Relaxed structures from a DFT study of BF adsorbed on Ir(211)

They can include metastable forms and reference structures, such as a clean host or a free molecule. Learned potentials proposed many of the starting structures, and made any amorphous part.

A slab (BFIr72), relaxed in rev-vdW-DF2 with the first 36 atoms held:
74
Lattice="10.5678 0 0 -2.1136 10.3543 0 0 0 25" pbc="T T F"
Ir 9.511 0.863 6
Ir 7.397 2.589 6
Ir 5.284 4.314 6
Ir 3.17 6.04 6
Ir 1.057 7.766 6
Ir -1.057 9.492 6
Ir 3.523 0 6.788
Ir 1.409 1.726 6.788
Ir -0.705 3.451 6.788
Ir 7.75 5.177 6.788
Ir 5.636 6.903 6.788
Ir 3.523 8.629 6.788
Ir 5.988 0.863 7.575
Ir 3.875 2.589 7.575
Ir 1.761 4.314 7.575
Ir -0.352 6.04 7.575
Ir 8.102 7.766 7.575
Ir 5.988 9.492 7.575
Ir 0 0 8.363
Ir 8.454 1.726 8.363
Ir 6.341 3.451 8.363
Ir 4.227 5.177 8.363
Ir 2.114 6.903 8.363
Ir 0 8.629 8.363
Ir 2.466 0.863 9.151
Ir 0.352 2.589 9.151
Ir 8.806 4.314 9.151
Ir 6.693 6.04 9.151
Ir 4.579 7.766 9.151
Ir 2.466 9.492 9.151
Ir 7.045 0 9.938
Ir 4.932 1.726 9.938
Ir 2.818 3.451 9.938
Ir 0.705 5.177 9.938
Ir -1.409 6.903 9.938
Ir 7.045 8.629 9.938
Ir 9.501 0.851 10.713
Ir 7.387 2.576 10.713
Ir 5.27 4.293 10.717
Ir 3.16 6.025 10.719
Ir 1.044 7.752 10.719
Ir -1.075 9.474 10.717
Ir 1.389 1.699 11.455
Ir 9.841 3.425 11.453
Ir 7.728 5.152 11.455
Ir 5.607 6.875 11.451
Ir 3.503 8.604 11.47
Ir 1.387 10.32 11.451
Ir 6.005 0.864 12.248
Ir 5.986 9.508 12.247
Ir 3.878 2.594 12.251
Ir 1.764 4.324 12.26
Ir -0.343 6.045 12.26
Ir 8.107 7.77 12.251
Ir 4.239 5.156 13.125
Ir -0.024 8.636 13.125
Ir 10.565 0 13.152
Ir 8.449 1.72 13.168
Ir 6.341 3.449 13.152
Ir 2.089 6.872 13.178
Ir 2.458 0.848 13.778
Ir 0.335 2.568 13.774
Ir 8.79 4.294 13.774
Ir 6.68 6.029 13.778
Ir 4.614 7.739 13.855
Ir 2.433 9.52 13.855
Ir 4.875 1.675 14.497
Ir 2.751 3.374 14.5
Ir 0.624 5.078 14.518
Ir 9.097 6.822 14.5
Ir 7.007 8.562 14.497
Ir 4.904 10.32 14.51
B 2.796 7.735 14.99
F 2.586 7.48 16.27

A slab (BFIr72), relaxed in rev-vdW-DF2 with the first 36 atoms held:
74
Lattice="10.5678 0 0 -2.1136 10.3543 0 0 0 25" pbc="T T F"
Ir 9.511 0.863 6
Ir 7.397 2.589 6
Ir 5.284 4.314 6
Ir 3.17 6.04 6
Ir 1.057 7.766 6
Ir -1.057 9.492 6
Ir 3.523 0 6.788
Ir 1.409 1.726 6.788
Ir -0.705 3.451 6.788
Ir 7.75 5.177 6.788
Ir 5.636 6.903 6.788
Ir 3.523 8.629 6.788
Ir 5.988 0.863 7.575
Ir 3.875 2.589 7.575
Ir 1.761 4.314 7.575
Ir -0.352 6.04 7.575
Ir 8.102 7.766 7.575
Ir 5.988 9.492 7.575
Ir 0 0 8.363
Ir 8.454 1.726 8.363
Ir 6.341 3.451 8.363
Ir 4.227 5.177 8.363
Ir 2.114 6.903 8.363
Ir 0 8.629 8.363
Ir 2.466 0.863 9.151
Ir 0.352 2.589 9.151
Ir 8.806 4.314 9.151
Ir 6.693 6.04 9.151
Ir 4.579 7.766 9.151
Ir 2.466 9.492 9.151
Ir 7.045 0 9.938
Ir 4.932 1.726 9.938
Ir 2.818 3.451 9.938
Ir 0.705 5.177 9.938
Ir -1.409 6.903 9.938
Ir 7.045 8.629 9.938
Ir 9.496 0.845 10.723
Ir 7.387 2.569 10.719
Ir 5.269 4.295 10.721
Ir 3.158 6.025 10.72
Ir 1.041 7.747 10.721
Ir -1.074 9.477 10.719
Ir 1.389 1.703 11.455
Ir 9.845 3.427 11.455
Ir 7.727 5.15 11.453
Ir 5.621 6.883 11.461
Ir 3.506 8.61 11.461
Ir 1.387 10.327 11.453
Ir 5.991 0.854 12.241
Ir 8.093 7.766 12.241
Ir 3.879 2.594 12.253
Ir 1.765 4.319 12.256
Ir -0.348 6.045 12.253
Ir 5.993 9.497 12.276
Ir 10.563 0.005 13.142
Ir 8.46 1.722 13.142
Ir 6.34 3.445 13.144
Ir -0.007 8.626 13.144
Ir 4.229 5.178 13.153
Ir 2.114 6.904 13.153
Ir 2.458 0.851 13.779
Ir 0.346 2.581 13.782
Ir 8.797 4.305 13.779
Ir 6.696 5.992 13.767
Ir 4.535 7.711 13.827
Ir 2.418 9.485 13.767
Ir 4.882 1.652 14.496
Ir 2.761 3.376 14.498
Ir 0.642 5.106 14.498
Ir 9.096 6.84 14.496
Ir 7.045 8.544 14.551
Ir 4.848 10.337 14.551
B 5.237 8.57 15.673
F 4.967 8.24 16.925

A slab (BFIr72), relaxed in rev-vdW-DF2 with the first 36 atoms held:
74
Lattice="10.5678 0 0 -2.1136 10.3543 0 0 0 25" pbc="T T F"
Ir 9.511 0.863 6
Ir 7.397 2.589 6
Ir 5.284 4.314 6
Ir 3.17 6.04 6
Ir 1.057 7.766 6
Ir -1.057 9.492 6
Ir 3.523 0 6.788
Ir 1.409 1.726 6.788
Ir -0.705 3.451 6.788
Ir 7.75 5.177 6.788
Ir 5.636 6.903 6.788
Ir 3.523 8.629 6.788
Ir 5.988 0.863 7.575
Ir 3.875 2.589 7.575
Ir 1.761 4.314 7.575
Ir -0.352 6.04 7.575
Ir 8.102 7.766 7.575
Ir 5.988 9.492 7.575
Ir 0 0 8.363
Ir 8.454 1.726 8.363
Ir 6.341 3.451 8.363
Ir 4.227 5.177 8.363
Ir 2.114 6.903 8.363
Ir 0 8.629 8.363
Ir 2.466 0.863 9.151
Ir 0.352 2.589 9.151
Ir 8.806 4.314 9.151
Ir 6.693 6.04 9.151
Ir 4.579 7.766 9.151
Ir 2.466 9.492 9.151
Ir 7.045 0 9.938
Ir 4.932 1.726 9.938
Ir 2.818 3.451 9.938
Ir 0.705 5.177 9.938
Ir -1.409 6.903 9.938
Ir 7.045 8.629 9.938
Ir 9.497 0.846 10.719
Ir 7.381 2.575 10.707
Ir 5.268 4.297 10.719
Ir 3.152 6.017 10.718
Ir 1.043 7.747 10.719
Ir -1.067 9.473 10.707
Ir 1.38 1.69 11.462
Ir 9.834 3.417 11.462
Ir 7.73 5.155 11.452
Ir 5.614 6.873 11.461
Ir 3.497 8.601 11.461
Ir 1.391 10.33 11.452
Ir 5.983 9.486 12.234
Ir 5.999 0.869 12.255
Ir 3.884 2.591 12.255
Ir 1.764 4.318 12.256
Ir -0.353 6.05 12.255
Ir 8.105 7.777 12.255
Ir 6.349 3.44 13.14
Ir 4.231 5.179 13.146
Ir 2.115 6.908 13.146
Ir -0.014 8.635 13.14
Ir 0.005 0.019 13.219
Ir 8.472 1.735 13.22
Ir 2.474 0.851 13.783
Ir 0.379 2.622 13.786
Ir 8.793 4.321 13.783
Ir 6.677 6.004 13.775
Ir 4.568 7.751 13.779
Ir 2.432 9.469 13.775
Ir 4.882 1.645 14.496
Ir 2.784 3.39 14.502
Ir 0.651 5.132 14.502
Ir 9.089 6.839 14.497
Ir 6.988 8.571 14.504
Ir 4.885 10.287 14.503
B 9.153 0.422 14.936
F 9.543 0.901 16.129
